Relaxed structures: amorphous SiO2/HfO2 with an oxide layer of 75% La and 25% Be

Each slab has the added oxide between SiO2 below and HfO2 above. Learned potentials melted, quenched and relaxed it. DFT then relaxed only its middle, for up to 12 steps.

A slab (Be2Hf24La6O107Si24), relaxed in r2SCAN:
163
Lattice="10.5 0 0 0 10.5 0 0 0 29" pbc="T T F"
O 0.076 7.246 5.103
O 2.615 6.814 5.279
O 7.717 6.801 5.633
O 3.907 4.44 5.684
O 1.752 9.341 5.745
O 5.443 2.107 5.77
O 6.523 4.466 5.821
O 3.986 0.092 5.929
O 5.176 6.732 5.922
Si 1.427 7.761 5.855
Si 9.23 7.217 6.032
Si 3.738 6.014 6.112
O 6.92 10.473 6.115
Si 5.208 3.607 6.247
O 9.103 8.836 6.218
Si 5.449 0.635 6.449
Si 6.545 5.991 6.388
Si 2.524 10.424 6.677
O 1.488 1.186 6.903
Si 8.323 10.082 6.886
O 9.348 0.839 7.088
O 10.342 3.313 7.117
O 9.539 5.99 7.077
O 1.266 7.563 7.472
Si 0.108 1.765 7.597
O 3.376 6.123 7.697
O 5.057 3.62 7.863
Si 10.142 4.735 7.897
O 6.45 5.825 8.039
O 5.37 0.556 8.069
O 2.964 9.984 8.196
O 7.96 9.428 8.312
O 1.083 5.178 8.508
Si 2.001 6.512 8.468
O 9.024 4.337 8.934
Si 5.653 4.68 8.927
Si 4.172 0.146 9.074
O 0.198 1.738 9.197
O 2.336 7.268 9.825
O 6.674 3.817 9.883
Si 8.269 9.172 9.917
O 4.778 5.494 10.011
O 3.751 1.324 10.074
O 4.262 9.326 10.111
Si 8.215 4.005 10.245
O 9.126 7.762 10.207
O 9.19 10.453 10.406
Si 9.908 1.362 10.565
Si 3.115 8.353 10.747
O 6.956 9.115 10.807
O 8.87 2.645 10.9
O 8.585 5.23 11.219
Si 9.251 6.737 11.492
Si 4.575 5.88 11.577
O 0.482 1.543 11.745
O 2.07 9.147 11.679
O 3.99 7.411 11.768
O 3.365 4.897 12.025
O 0.258 6.314 11.954
La 2.796 0.895 12.07
La 0.14 3.853 12.535
O 5.844 5.971 12.557
O 8.437 7.312 12.75
La 6.385 8.646 12.904
O 2.247 2.959 13.241
Si 3.209 4.245 13.53
La 1.47 7.584 13.708
O 3.973 9.797 13.748
O 8.624 4.185 13.773
O 7.78 10.165 13.872
O 4.65 3.88 14.08
Be 8.943 7.366 14.284
O 9.991 8.714 14.273
O 2.413 5.391 14.389
La 6.5 4.999 14.593
Si 9.108 10.018 14.743
O 10.008 6.182 14.777
O 10.033 0.846 14.906
Si 9.453 4.688 15.09
O 7.487 7.415 15.102
O 4.45 1.404 15.247
O 0.237 3.689 15.181
Si 3.9 10.357 15.252
O 2.294 0.02 15.772
O 1.884 7.649 16.148
Hf 0.619 1.869 16.202
O 8.406 4.576 16.28
Be 7.596 8.338 16.31
O 4.744 9.507 16.345
O 8.677 9.527 16.287
O 2.444 2.776 16.386
Si 4.001 2.311 16.509
O 4.831 3.668 16.745
La 1.897 5.259 16.789
Hf 1.78 9.205 17.295
O 10.267 2.948 17.684
O 0.304 0.489 17.765
O 4.1 1.277 17.818
O 7.084 8.455 17.799
O 10.409 5.721 18.023
O 3.859 5.868 18.043
O 7.061 5.766 18.148
O 7.123 0.447 18.221
O 7.089 3.248 18.187
Hf 8.814 4.398 18.325
O 0.207 8.521 18.318
Hf 5.388 9.824 18.28
Hf 8.912 9.75 18.37
Hf 5.473 4.543 18.459
O 3.236 8.846 18.57
O 1.93 3.07 19.369
Hf 0.23 1.909 19.515
Hf 7.106 1.898 19.627
Hf 10.442 6.972 19.58
Hf 3.704 7.123 19.602
Hf 7.08 7.173 19.573
Hf 3.459 1.873 19.712
O 5.421 8.347 19.682
O 5.156 3.097 19.796
O 8.748 8.305 19.778
O 8.963 3.023 19.861
O 8.994 0.526 19.976
O 1.846 6.362 19.983
O 5.29 0.525 20.052
O 1.857 0.605 20.115
O 8.806 5.754 20.063
O 5.359 5.85 20.128
O 0.107 1.747 21.749
O 3.597 1.746 21.749
O 7.104 1.742 21.747
O 0.11 6.994 21.73
O 3.593 6.994 21.731
O 7.103 6.988 21.728
O 0.105 4.464 21.942
O 3.605 4.465 21.942
O 7.105 4.46 21.933
O 0.108 9.718 21.932
O 3.603 9.719 21.932
O 7.105 9.714 21.925
Hf 1.855 0.338 22.229
Hf 5.356 0.332 22.224
Hf 8.857 0.332 22.225
Hf 1.855 5.582 22.22
Hf 5.356 5.576 22.216
Hf 8.855 5.575 22.216
Hf 0.105 2.995 23.336
Hf 3.605 2.995 23.335
Hf 7.105 2.993 23.332
Hf 0.107 8.242 23.316
Hf 3.603 8.243 23.317
Hf 7.106 8.241 23.311
O 1.854 1.699 23.712
O 5.355 1.697 23.702
O 8.855 1.695 23.704
O 1.854 6.949 23.695
O 5.353 6.947 23.682
O 8.856 6.945 23.684
O 1.855 9.392 23.748
O 5.357 9.388 23.743
O 8.854 9.385 23.741
O 1.855 4.144 23.755
O 5.358 4.141 23.754
O 8.851 4.14 23.753

A slab (Be2Hf24La6O107Si24), relaxed in r2SCAN:
163
Lattice="10.5 0 0 0 10.5 0 0 0 29" pbc="T T F"
O 3.533 9.895 5.244
O 1.272 0.677 5.333
O 3.287 2.171 5.3
O 3.229 7.18 5.593
O 9.991 2.781 5.687
Si 2.821 0.724 5.847
O 2.45 4.68 5.81
O 9.232 0.253 6.036
O 5.011 3.895 5.987
Si 0.002 1.269 6.094
O 7.404 2.807 6.143
Si 3.462 3.5 6.206
Si 3.416 8.642 6.274
Si 2.376 6.126 6.505
Si 8.826 3.444 6.614
O 8.62 5.064 6.713
O 0.836 6.633 6.667
Si 6.089 3.212 6.991
O 1.993 8.897 7.07
O 4.726 8.61 7.207
O 7.237 9.408 7.161
Si 8.752 9.887 7.335
O 6.768 6.92 7.407
O 3.221 0.674 7.453
O 9.786 8.64 7.508
Si 0.744 7.982 7.597
O 0.48 1.343 7.653
O 5.498 1.942 7.813
O 3.233 3.182 7.806
Si 7.53 5.58 7.829
Si 6.188 8.374 7.825
O 6.457 4.384 8.042
O 3.021 6.167 8.019
O 9.069 2.975 8.156
Si 3.953 1.817 8.355
O 8.807 0.345 8.655
Si 9.789 1.639 8.713
O 0.971 7.372 9.119
O 8.101 6.07 9.278
Si 2.094 6.132 9.394
O 6.438 8.307 9.429
O 1.258 4.719 9.643
O 3.911 1.519 9.911
O 10.469 2.203 10.069
Si 7.488 7.295 10.231
Si 0.607 3.596 10.663
O 2.765 6.629 10.736
O 8.748 8.051 10.87
Si 4.463 1.959 11.361
O 6.549 6.58 11.372
O 1.759 3.035 11.637
O 10.033 4.368 11.579
O 5.938 1.403 11.699
O 4.358 3.511 11.673
Be 3.781 7.261 11.743
O 4.081 8.808 11.718
La 0.267 7.618 11.756
O 7.677 3.36 12.244
O 3.317 1.074 12.366
O 1.732 9.418 12.749
Si 3.31 9.759 12.704
Si 8.904 4.323 12.772
O 8.575 5.933 12.831
Si 6.798 2.151 12.906
Si 7.037 6.529 12.934
Si 2.045 2.199 12.97
O 4.051 6.408 13.005
Hf 4.507 4.506 13.465
O 1.124 6.636 13.541
O 0.845 1.397 13.604
O 6.721 7.885 13.696
O 7.61 1.109 13.81
O 5.623 2.714 13.922
O 6.301 5.389 13.869
O 2.833 3.172 14.017
O 9.359 3.763 14.199
O 3.887 9.805 14.256
La 4.95 7.386 15.03
Si 0.894 6.555 15.115
La 1.484 10.061 15.103
La 9.354 1.776 15.231
O 9.745 6.766 15.297
O 4.087 4.973 15.434
O 9.784 9.44 15.358
La 5.483 1.022 15.627
O 1.196 5.116 15.774
O 1.74 7.784 15.889
Si 9.163 8.104 16.011
O 1.762 1.858 16.11
Hf 2.592 3.791 16.075
O 7.547 8.176 16.219
O 7.29 2.106 16.34
La 8.051 5.037 17.229
O 4.123 2.626 17.294
O 4.216 7.53 17.446
O 9.362 3.069 17.62
O 9.502 7.629 17.61
O 1.164 10.155 17.619
O 3.657 10.32 17.586
O 6.352 10.406 17.694
O 8.833 10.461 17.919
Hf 2.341 1.405 17.988
Hf 2.367 8.408 17.984
O 1.868 3.665 18.108
Hf 7.582 8.691 18.237
Hf 7.633 1.688 18.289
O 1.757 6.514 18.281
O 6.741 6.657 18.326
O 6.61 3.714 18.437
Be 2.195 5.095 18.927
Hf 4.866 3.211 19.172
Hf 4.993 6.99 19.197
Hf 4.94 10.345 19.239
Hf 10.464 3.389 19.332
Hf 10.293 10.271 19.286
O 0.893 1.528 19.388
O 9.101 5.169 19.387
Hf 0.006 6.781 19.391
O 3.85 5.104 19.5
O 0.959 8.597 19.543
O 6.064 1.55 19.576
O 6.098 8.712 19.614
O 3.578 1.565 19.704
O 3.593 8.603 19.704
O 8.942 1.724 19.837
O 8.888 8.618 19.82
O 1.034 5.04 19.999
O 4.794 3.362 21.397
O 10.046 3.356 21.413
O 4.795 6.863 21.393
O 10.046 6.858 21.413
O 4.793 10.364 21.396
O 10.044 10.355 21.41
O 2.268 3.362 21.595
O 7.52 3.364 21.601
O 2.265 6.861 21.59
O 7.522 6.866 21.602
O 2.266 10.359 21.591
O 7.518 10.368 21.603
Hf 3.385 1.611 21.878
Hf 8.636 1.614 21.897
Hf 3.384 5.113 21.877
Hf 8.637 5.114 21.897
Hf 3.384 8.611 21.875
Hf 8.636 8.617 21.896
Hf 0.805 3.358 22.992
Hf 6.046 3.365 22.984
Hf 0.804 6.859 22.992
Hf 6.046 6.866 22.982
Hf 0.804 10.357 22.99
Hf 6.045 10.367 22.985
O 4.754 8.616 23.349
O 1.956 1.608 23.409
O 4.755 1.618 23.353
O 7.197 1.618 23.419
O 10.014 1.608 23.366
O 1.952 5.112 23.409
O 4.753 5.119 23.351
O 7.194 5.116 23.414
O 10.009 5.107 23.37
O 1.953 8.606 23.41
O 7.194 8.617 23.415
O 10.009 8.615 23.369

A slab (Be2Hf24La6O107Si24), relaxed in r2SCAN:
163
Lattice="10.5 0 0 0 10.5 0 0 0 29" pbc="T T F"
O 6.418 1.572 5.287
O 6.151 4.342 5.313
O 4.098 6.416 5.288
O 1.29 6.825 5.332
O 9.166 7.465 5.433
O 8.534 3.008 5.46
O 7.341 9.453 5.594
O 0.769 2.7 5.859
Si 6.956 3.012 5.856
O 10.021 4.987 5.922
Si 5.498 5.743 5.92
O 6.619 6.899 5.864
O 4.811 10.078 5.852
Si 6.309 0.128 6.046
Si 2.75 7.057 6.027
Si 10.364 6.546 6.063
Si 7.791 7.989 6.147
O 2.642 0.963 6.317
Si 9.867 3.431 6.268
O 2.774 8.665 6.258
Si 3.431 10.082 6.681
Si 2.055 2.389 6.815
O 3.116 3.634 6.836
O 5.06 5.32 7.427
O 2.64 6.227 7.421
O 6.863 2.955 7.49
O 6.517 0.387 7.632
O 10.346 6.828 7.674
O 9.66 3.035 7.842
Si 3.524 4.917 7.78
O 8.091 8.083 7.755
O 3.594 10.123 8.287
O 1.585 2.335 8.373
Si 6.589 1.735 8.517
Si 9.029 7.041 8.594
O 8.13 5.674 8.768
Si 0.273 3.016 8.995
O 5.16 2.056 9.211
O 3.436 4.63 9.333
O 0.72 4.484 9.539
O 7.622 1.519 9.739
Si 3.667 9.629 9.858
O 9.345 7.745 9.999
Si 7.266 5.367 10.131
O 4.891 8.552 10.064
O 5.864 4.556 10.18
O 10.093 2.32 10.263
O 2.376 8.985 10.57
Si 4.26 4.707 10.711
O 6.86 6.825 10.729
O 3.906 0.487 10.78
Si 4.816 1.817 10.758
O 8.319 4.441 10.988
Si 1.028 4.982 11.046
O 0.627 6.48 11.173
Si 5.53 7.598 11.246
Si 7.594 1.042 11.318
O 4.196 3.17 11.442
Si 9.326 3.236 11.386
O 4.484 6.236 11.467
Si 9.957 7.54 11.493
O 2.545 4.895 11.614
O 7.969 10.066 11.631
O 6.037 1.437 11.765
O 0.136 3.986 12.059
O 0.256 8.851 12.059
O 8.499 2.123 12.192
Si 1.9 8.898 12.184
Be 3.277 6.222 12.647
O 5.718 8.407 12.6
O 8.989 7.051 12.661
O 2.507 7.539 12.864
O 2.387 10.188 13.006
La 2.248 3.376 13.66
La 8.176 9.048 13.69
La 4.605 10.318 13.676
O 3.715 5.291 13.873
La 5.802 4.113 14.304
O 6.807 0.433 14.486
O 4.106 2.447 14.608
O 1.043 4.899 14.604
O 8.149 3.497 14.734
O 9.438 0.285 15.219
O 7.557 7.255 15.2
O 4.004 8.444 15.226
La 9.425 5.641 15.256
O 0.132 7.961 15.335
Hf 7.911 1.716 15.565
La 2.355 6.594 15.57
O 4.319 0.352 16.101
Be 4.498 1.912 16.145
O 5.94 5.337 16.193
O 6.026 2.597 16.318
Si 4.127 9.336 16.543
Hf 10.176 9.424 16.456
Hf 6.775 7.117 16.966
O 0.44 5.796 17.066
O 8.448 8.89 17.236
O 8.682 1.852 17.408
O 3.528 5.443 17.367
O 5.452 8.789 17.372
O 3.774 2.596 17.521
O 2.862 9.098 17.524
Hf 5.293 4.052 17.706
O 8.297 5.974 17.66
O 0.269 9.275 18.409
O 5.718 5.884 18.669
O 6.883 3.626 18.993
Hf 0.277 5.712 18.955
O 7.079 0.176 19.167
O 1.774 0.819 19.244
Hf 8.1 1.944 19.229
Hf 8.814 9.159 19.239
Hf 2.736 2.532 19.253
O 1.717 4.275 19.261
Hf 3.455 5.924 19.254
O 1.769 7.095 19.29
O 7.099 7.874 19.292
Hf 2.124 9.376 19.343
Hf 5.606 9.313 19.352
Hf 7.588 5.582 19.459
O 9.352 4.284 19.749
O 4.268 0.242 19.795
O 4.25 3.991 19.767
O 9.54 7.285 19.831
O 4.24 7.779 19.834
O 9.464 0.545 19.882
O 2.965 2.272 21.438
O 8.215 2.272 21.441
O 2.965 5.774 21.439
O 8.215 5.772 21.441
O 2.966 9.271 21.438
O 8.215 9.27 21.44
O 0.242 2.269 21.641
O 5.494 2.271 21.636
O 0.243 5.768 21.639
O 5.494 5.77 21.635
O 0.244 9.269 21.638
O 5.493 9.271 21.635
Hf 4.383 0.522 21.923
Hf 9.632 0.517 21.925
Hf 4.382 4.021 21.922
Hf 9.631 4.018 21.927
Hf 4.381 7.521 21.921
Hf 9.631 7.518 21.926
Hf 1.718 2.268 23.026
Hf 6.968 2.269 23.026
Hf 1.719 5.768 23.026
Hf 6.968 5.77 23.026
Hf 1.72 9.267 23.025
Hf 6.967 9.27 23.025
O 3.015 0.52 23.395
O 5.822 0.521 23.448
O 8.264 0.519 23.398
O 3.014 4.02 23.394
O 5.823 4.022 23.449
O 8.264 4.021 23.399
O 3.015 7.521 23.397
O 5.823 7.521 23.447
O 8.264 7.521 23.4
O 0.574 0.517 23.451
O 0.573 4.019 23.454
O 0.575 7.518 23.451

A slab (Be2Hf24La6O107Si24), relaxed in r2SCAN:
163
Lattice="10.5 0 0 0 10.5 0 0 0 29" pbc="T T F"
O 5.259 4.156 5.322
O 2.559 4.74 5.253
O 4.433 6.752 5.267
O 10.474 4.151 5.59
Si 4.066 5.213 5.701
O 2.59 8.597 5.699
O 5.955 1.586 5.807
O 5.133 9.379 5.763
O 7.864 3.404 6
O 10.284 9.016 5.978
Si 4.122 8.143 6.106
Si 6.244 3.152 6.187
Si 1.242 4.993 6.205
O 0.971 6.608 6.236
O 7.634 10.082 6.264
Si 6.064 0.06 6.421
Si 1.165 8.214 6.407
Si 9.262 3.897 6.665
Si 8.955 9.348 6.903
O 3.843 5.244 7.3
O 9.126 5.378 7.307
O 8.441 7.936 7.477
O 5.896 3.523 7.733
O 4.256 7.725 7.704
O 1.379 4.453 7.756
O 5.434 0.229 7.921
O 9.848 2.943 7.879
O 1.408 8.662 7.94
O 6.817 6.023 8.08
O 9.446 10.3 8.117
Si 8.358 6.497 8.157
Si 3.867 6.323 8.493
Si 6.134 4.733 8.794
Si 0.545 3.571 8.854
O 2.545 6.645 9.304
O 1.491 2.375 9.375
Si 5.979 10.312 9.393
O 7.295 0.763 9.54
O 4.861 5.494 9.526
Si 1.696 8.036 9.457
Si 8.844 0.266 9.578
O 6.54 8.783 9.569
O 8.434 6.918 9.729
O 7.24 4.362 9.993
O 10.207 4.093 10.107
O 2.616 9.129 10.196
O 9.618 1.448 10.349
O 0.495 7.525 10.413
O 4.831 0.021 10.489
Si 7.806 8.246 10.465
O 8.892 9.442 10.511
Si 2.11 2.43 10.883
O 3.182 3.558 10.925
Si 9.903 2.823 11.127
Si 3.429 10.091 11.198
O 2.599 0.986 11.385
Si 8.047 4.84 11.38
O 9.314 5.795 11.711
Si 0.22 6.698 11.841
O 0.8 2.661 11.928
O 8.632 3.369 11.987
O 7.35 7.944 11.975
O 1.506 5.745 12.18
O 6.829 5.425 12.286
La 4.125 4.938 12.391
O 3.521 9.62 12.716
Si 6.612 6.927 13.012
O 5.018 7.111 12.997
O 4.645 2.668 13.149
O 10.443 7.657 13.083
Be 1.385 5.075 13.58
La 3.11 1.144 14.062
O 2.727 4.812 14.31
O 0.113 4.852 14.335
O 6.971 2.049 14.368
Si 5.594 2.916 14.432
O 7.194 6.988 14.518
O 0.713 1.34 14.623
O 5.742 4.492 14.566
La 9.317 3.015 14.686
La 3.87 8.346 14.774
O 5.098 10.16 14.992
La 9.717 6.896 15.097
O 2.222 9.95 15.472
Si 0.767 0.114 15.701
O 8.331 4.796 15.74
O 4.834 2.254 15.754
O 10.086 9.494 15.777
Hf 6.502 0.689 15.931
O 4.559 6.362 16.019
Hf 6.579 5.585 16.109
O 1.449 6.957 16.068
Hf 2.833 5.49 16.249
O 8.447 1.544 16.431
O 7.37 9.68 16.944
O 0.463 0.871 17.15
O 2.864 3.872 17.525
O 6.318 4.047 17.599
Hf 9.212 10.209 17.579
O 2.998 1.322 17.848
O 6.208 1.38 17.808
O 7.082 6.634 17.812
O 9.86 6.102 17.916
O 9.928 3.293 18.031
O 2.775 6.488 18.072
Hf 4.599 2.531 18.151
Hf 7.996 2.6 18.157
Hf 0.977 7.505 18.185
Hf 1.292 2.436 18.316
O 9.343 8.427 18.385
Be 8.569 7.032 18.464
O 1.523 9.273 18.673
O 4.388 9.28 18.78
O 8.434 0.904 19.124
La 6.374 9.627 19.312
Hf 6.429 5.359 19.419
Hf 2.95 10.458 19.421
O 4.675 4.007 19.515
Hf 9.932 4.897 19.521
Hf 3.038 5.214 19.541
O 1.309 4.033 19.622
O 8.043 3.948 19.669
O 4.611 1.318 19.874
O 1.35 1.352 19.907
O 1.09 6.532 19.943
O 8.238 6.49 19.949
O 4.803 6.482 19.954
O 2.971 0.078 21.576
O 6.469 0.079 21.576
O 9.973 0.079 21.576
O 2.969 5.329 21.574
O 6.471 5.33 21.575
O 9.972 5.329 21.573
O 2.971 2.604 21.768
O 6.471 2.605 21.77
O 9.968 2.605 21.768
O 2.97 7.856 21.766
O 6.471 7.856 21.769
O 9.97 7.855 21.768
Hf 1.219 1.489 22.058
Hf 4.72 1.489 22.059
Hf 8.219 1.49 22.059
Hf 1.219 6.74 22.056
Hf 4.72 6.741 22.056
Hf 8.22 6.741 22.057
Hf 2.971 4.075 23.157
Hf 6.471 4.076 23.157
Hf 9.97 4.076 23.157
Hf 2.971 9.325 23.158
Hf 6.471 9.326 23.159
Hf 9.972 9.325 23.159
O 1.221 0.12 23.533
O 4.72 0.119 23.534
O 8.22 0.118 23.533
O 1.219 5.37 23.531
O 4.719 5.37 23.531
O 8.222 5.369 23.53
O 1.22 2.928 23.58
O 4.72 2.929 23.583
O 8.22 2.928 23.586
O 1.221 8.178 23.582
O 4.719 8.178 23.583
O 8.221 8.177 23.584

A slab (Be2Hf24La6O107Si24), relaxed in r2SCAN:
163
Lattice="10.5 0 0 0 10.5 0 0 0 29" pbc="T T F"
O 8.712 0.802 5.208
O 0.924 1.578 5.322
O 3.571 0.845 5.375
O 9.361 3.34 5.45
O 3.072 6.178 5.364
O 2.744 3.464 5.463
O 8.337 8.736 5.649
O 6.132 10.405 5.606
Si 9.87 1.815 5.787
O 0.664 5.128 5.771
O 4.128 8.732 5.833
Si 2.43 1.911 5.892
O 8.807 6.131 5.859
Si 2.249 4.91 6.012
Si 7.721 10.218 5.951
Si 4.583 10.281 6.133
Si 9.651 4.77 6.193
Si 3.612 7.319 6.42
Si 8.448 7.494 6.689
O 4.711 6.505 7.298
O 9.931 1.533 7.391
O 7.008 7.413 7.383
O 2.352 7.602 7.429
O 2.51 1.845 7.519
O 2.392 4.998 7.637
O 7.852 10.403 7.564
O 4.439 0.126 7.736
O 9.295 4.494 7.766
O 9.434 7.773 7.967
O 7.606 2.42 8.06
O 6.715 4.896 8.148
Si 8.604 1.15 8.245
Si 6.062 6.389 8.158
Si 3.667 1.329 8.537
Si 7.96 3.932 8.518
Si 2.115 6.365 8.468
O 4.771 2.489 8.913
O 0.831 9.339 9.085
Si 10.337 8.054 9.241
O 0.725 6.682 9.268
O 3.164 6.144 9.681
O 2.919 0.601 9.755
O 9.029 0.882 9.762
O 5.946 6.63 9.785
O 8.433 4.151 10.045
Si 1.764 10.049 10.229
Si 4.761 2.885 10.53
O 5.881 4.034 10.667
O 9.524 8.234 10.662
O 3.337 3.663 10.835
Si 3.041 5.257 11.046
Si 5.935 5.595 11.078
O 2.595 8.975 11.076
O 0.747 0.371 11.169
Si 9.755 1.032 11.212
O 5.016 1.557 11.388
La 4.914 9.787 11.608
O 7.01 8.823 11.733
O 9.855 2.466 11.85
O 1.645 5.53 11.754
O 4.426 5.83 11.831
La 9.518 4.615 11.903
Si 8.591 8.902 11.95
O 8.919 0.025 12.181
O 6.989 5.808 12.265
La 1.172 7.783 12.742
O 9.378 8.31 13.226
O 4.129 8.436 13.396
O 0.642 6.117 14.139
La 5.422 6.412 14.116
O 9.952 3.845 14.404
O 1.775 9.367 14.358
Si 3.298 8.937 14.743
La 9.65 10.486 15.034
Si 0.58 4.853 15.074
O 7.093 7.523 15.074
O 8.057 1.609 15.244
O 1.965 4.13 15.509
O 4.568 4.537 15.54
O 4.177 10.05 15.462
O 3.265 7.505 15.568
Hf 8.836 3.185 15.982
O 3.519 2.017 16.239
Si 3.374 3.604 16.168
O 7.621 4.973 16.235
Hf 8.403 6.892 16.312
O 10.392 1.842 16.378
O 10.26 5.294 16.439
O 9.764 8.509 16.38
Be 3.839 0.561 16.526
Be 2.877 7.202 16.984
La 5.627 5.173 17.706
O 3.531 4.056 17.782
O 6.921 7.395 17.807
O 1.591 6.945 17.866
O 4.116 7.245 18.008
O 3.969 10.28 17.976
O 1.304 10.403 18.049
O 9.14 3.402 18.096
O 9.283 10.452 18.146
O 1.166 3.478 18.331
O 9.412 6.896 18.308
Hf 0.1 8.759 18.284
Hf 0.221 1.662 18.367
O 6.348 2.998 18.383
O 6.379 0.284 18.495
Hf 0.22 5.226 18.466
Hf 5.451 8.86 18.467
Si 5.871 1.69 19.191
Hf 2.784 3.587 19.625
Hf 2.748 10.385 19.586
Hf 8.039 3.527 19.748
O 7.028 5.29 19.664
Hf 2.907 6.937 19.699
Hf 8.017 7.024 19.73
O 1.865 1.679 19.81
O 1.703 8.634 19.808
Hf 8.136 10.472 19.755
O 4.422 1.768 19.929
O 1.677 5.33 19.92
O 6.916 8.755 19.924
O 9.532 1.703 20.11
O 9.511 5.12 20.146
O 4.205 5.233 20.096
O 4.289 8.746 20.115
O 9.487 8.763 20.093
O 7.024 1.724 20.356
O 3.152 3.468 21.787
O 8.406 3.486 21.786
O 3.157 6.957 21.792
O 8.409 6.985 21.785
O 3.151 10.48 21.796
O 8.404 10.474 21.794
O 0.429 3.479 21.988
O 5.681 3.477 21.974
O 0.436 6.98 21.985
O 5.683 6.973 21.976
O 0.43 10.476 22
O 5.676 10.478 21.99
Hf 4.56 1.728 22.276
Hf 9.817 1.729 22.279
Hf 4.561 5.223 22.27
Hf 9.817 5.231 22.271
Hf 4.568 8.722 22.274
Hf 9.817 8.726 22.283
Hf 1.901 3.475 23.375
Hf 7.145 3.481 23.366
Hf 1.9 6.971 23.377
Hf 7.15 6.976 23.366
Hf 1.901 10.475 23.384
Hf 7.148 10.479 23.374
O 8.437 1.735 23.74
O 3.19 5.214 23.746
O 8.437 5.235 23.737
O 3.192 8.719 23.74
O 8.44 8.727 23.75
O 0.75 1.729 23.809
O 3.191 1.728 23.752
O 5.998 1.734 23.799
O 0.747 5.229 23.804
O 5.996 5.228 23.796
O 0.752 8.721 23.814
O 6.001 8.724 23.798

A slab (Be2Hf24La6O107Si24), relaxed in r2SCAN:
163
Lattice="10.5 0 0 0 10.5 0 0 0 29" pbc="T T F"
O 4.519 5.859 5.154
O 6.736 7.377 5.293
O 4.384 8.617 5.256
O 4.951 3.143 5.489
O 8.844 5.83 5.631
O 5.227 0.574 5.691
Si 5.155 7.275 5.677
O 8.979 3.137 5.83
O 2.621 10.382 5.943
O 0.638 4.596 6.088
Si 4.517 4.554 6.145
Si 8.043 7.101 6.228
Si 4.161 9.939 6.162
O 8.569 0.456 6.336
Si 9.541 4.578 6.347
O 9.036 8.365 6.29
O 1.422 2.11 6.398
Si 5.426 1.963 6.505
O 3.075 4.313 6.838
Si 8.461 1.982 6.852
Si 1.598 0.597 6.978
Si 1.624 3.633 6.952
O 6.899 2.22 7.071
Si 9.264 9.726 7.126
O 0.322 10.137 7.171
O 5.689 4.797 7.252
O 5.017 7.252 7.303
O 7.51 6.721 7.725
O 4.37 9.854 7.802
O 4.508 1.939 7.859
O 9.303 4.631 7.98
Si 6.006 6.187 8.024
O 9.339 2.092 8.233
O 2.257 0.732 8.457
O 1.1 3.578 8.505
Si 3.866 0.668 8.643
O 8.564 9.489 8.594
Si 10.008 3.449 8.865
O 5.806 6.184 9.635
O 4.465 0.622 10.088
Si 8.061 9.714 10.149
O 9.705 3.543 10.388
O 6.876 8.552 10.425
O 7.491 0.679 10.477
La 5.794 2.244 10.785
Si 6.569 7.026 10.82
O 7.963 6.253 11.122
O 9.23 9.429 11.251
Be 9.049 2.871 11.533
O 2.186 0.165 11.712
La 0.983 8.786 11.679
O 1.67 6.621 11.924
O 3.839 2.444 11.985
O 7.926 3.774 12.15
O 5.691 6.841 12.215
O 9.877 1.852 12.401
O 1.216 3.982 12.422
Si 8.35 5.302 12.365
Si 2.962 1.257 12.566
O 9.841 5.658 12.84
O 6.438 1.456 12.918
Si 0.994 5.538 12.856
Si 0.516 2.731 13.168
La 8.35 0.032 13.477
O 1.765 1.81 13.664
O 7.593 5.915 13.74
O 9.982 8.392 13.713
O 3.939 0.586 13.762
Si 6.029 6.409 13.76
Si 5.398 1.259 14.122
O 2.052 8.877 14.135
O 5.123 5.165 14.323
O 10.141 3.384 14.383
O 1.28 5.813 14.455
O 5.764 7.596 14.802
Si 0.581 8.865 14.784
O 6.143 0.119 14.978
O 5.028 2.571 15.008
O 0.182 10.324 15.348
La 9.565 6.19 15.491
La 3.121 7.036 15.493
O 8.756 1.382 15.579
Si 5.345 4.074 15.592
Si 9.744 2.641 15.775
O 8.169 9.229 15.752
La 2.436 0.649 15.864
O 0.711 7.919 16.116
O 3.983 9.068 16.224
Hf 6.232 9.079 16.233
O 6.78 4.182 16.297
Be 9.243 10.341 16.294
O 0.685 2.272 16.431
O 4.11 4.431 16.593
O 9.343 3.974 16.684
O 9.563 7.03 17.808
O 5.611 7.579 17.806
O 9.645 9.969 17.792
O 5.639 10.226 17.835
O 2.526 1.997 18.042
O 2.514 7.335 17.953
O 2.179 9.9 17.974
Hf 7.659 3.434 18.141
O 9.168 2.007 18.188
O 5.757 2.538 18.151
Hf 0.508 8.572 18.225
Hf 0.475 3.172 18.305
Hf 4.034 8.933 18.311
Hf 3.924 3.46 18.438
O 1.972 4.533 18.625
O 7.282 5.225 18.944
O 9.68 4.393 19.216
O 4.322 5.144 19.481
Hf 5.881 6.541 19.512
Hf 9.243 0.587 19.606
Hf 5.883 0.945 19.569
Hf 2.503 6.198 19.59
Hf 9.123 6.225 19.557
Hf 2.25 0.723 19.667
O 4.056 10.289 19.82
O 7.495 10.297 19.781
O 0.588 7.221 19.919
O 0.544 9.977 19.887
O 0.646 2.126 20.013
O 7.465 2.39 20.042
O 4.062 7.614 20.03
O 4.016 2.311 20.127
O 7.57 7.477 20.104
O 2.316 1.097 21.726
O 5.808 1.095 21.727
O 9.303 1.095 21.728
O 5.806 6.349 21.705
O 2.312 6.353 21.701
O 9.304 6.35 21.702
O 2.312 3.624 21.911
O 5.808 3.622 21.922
O 9.309 3.621 21.917
O 2.315 8.88 21.899
O 5.817 8.878 21.902
O 9.312 8.879 21.9
Hf 0.561 2.509 22.209
Hf 4.06 2.506 22.213
Hf 7.557 2.507 22.215
Hf 0.563 7.764 22.18
Hf 4.064 7.761 22.181
Hf 7.563 7.76 22.184
Hf 2.312 5.102 23.29
Hf 5.808 5.102 23.297
Hf 9.31 5.101 23.292
Hf 2.316 10.34 23.304
Hf 5.815 10.34 23.306
Hf 9.313 10.339 23.305
O 0.562 1.135 23.679
O 4.062 1.134 23.688
O 7.557 1.136 23.689
O 0.562 3.954 23.726
O 4.057 3.951 23.734
O 7.56 3.954 23.732
O 0.559 6.394 23.651
O 4.058 6.393 23.659
O 7.557 6.394 23.66
O 0.564 9.191 23.718
O 4.066 9.19 23.718
O 7.567 9.191 23.723
